Relaxed crystal structures

Ba2Sb (P63/mmc), relaxed in r2SCAN+rVV10:
{"group": "P6_3/mmc", "cell": {"a": 5.942, "c": 7.601}, "sites": [["Ba", "2a", 0, 0, 0], ["Ba", "2c", "1/3", "2/3", 0.25], ["Sb", "2d", "1/3", "2/3", 0.75]]}

RaAuSb (P63/mmc), relaxed in r2SCAN+rVV10:
{"group": "P6_3/mmc", "cell": {"a": 4.823, "c": 9.671}, "sites": [["Ra", "2a", 0, 0, 0], ["Au", "2c", "1/3", "2/3", 0.25], ["Sb", "2d", "1/3", "2/3", 0.75]]}
